Computed properties of CaMgZr2P4 (P4/mmm)

CaMgZr2P4 was modelled from CaMgTi2P4 (P4/mmm; itself a randomly generated crystal) by replacing Ti by Zr.

Method
PBE: plane-wave DFT, gave the structure
MACE-MPA-0: machine-learned potential, relaxed for itself

Computing times, on virtual CPUs of a shared Intel Xeon (Granite Rapids) server
Method | k-points | One run
PBE | 7×7×7 | 20 s on 1 CPU
MACE-MPA-0 | n/a | under 1 s on 1 CPU
One run is the wall time to compute the 8-atom cell from scratch, at fixed geometry with those k-points, plus any analysis of its bands, orbitals and charges, which differs between methods.

The density of states is a broadened average over interpolated bands, and can be 20% or more from the value at the Fermi level itself. The formation energy's elemental references include orthorhombic P.

Properties
Property | PBE | MACE-MPA-0
Formation energy (eV/atom) | −1.019 | −0.986
Volume per atom (Å³) | 19.73 | 19.66
Bulk modulus (GPa) | 95 | 91
Density of states at E_F (states/eV per atom) | 0.26 | n/a
Shear modulus (GPa) | 56 | 54
Debye temperature from elasticity (K) | 463 | 455
Highest phonon at Γ (cm⁻¹) | 386 | 369

It has no band gap in PBE.

Stability
At 0 K, PBE finds no imaginary vibration at the zone centre.

Structure
The crystal is tetragonal (P4/mmm). Its primitive cell in fractional coordinates:
a, b, c = 5.414, 5.414, 5.385 Å; α, β, γ = 90°, 90°, 90°
Mg 0.5 0.5 0.5
P 0.5 0 0.5
P 0 0 0
P 0.5 0.5 0
P 0 0.5 0.5
Ca 0 0 0.5
Zr 0.5 0 0
Zr 0 0.5 0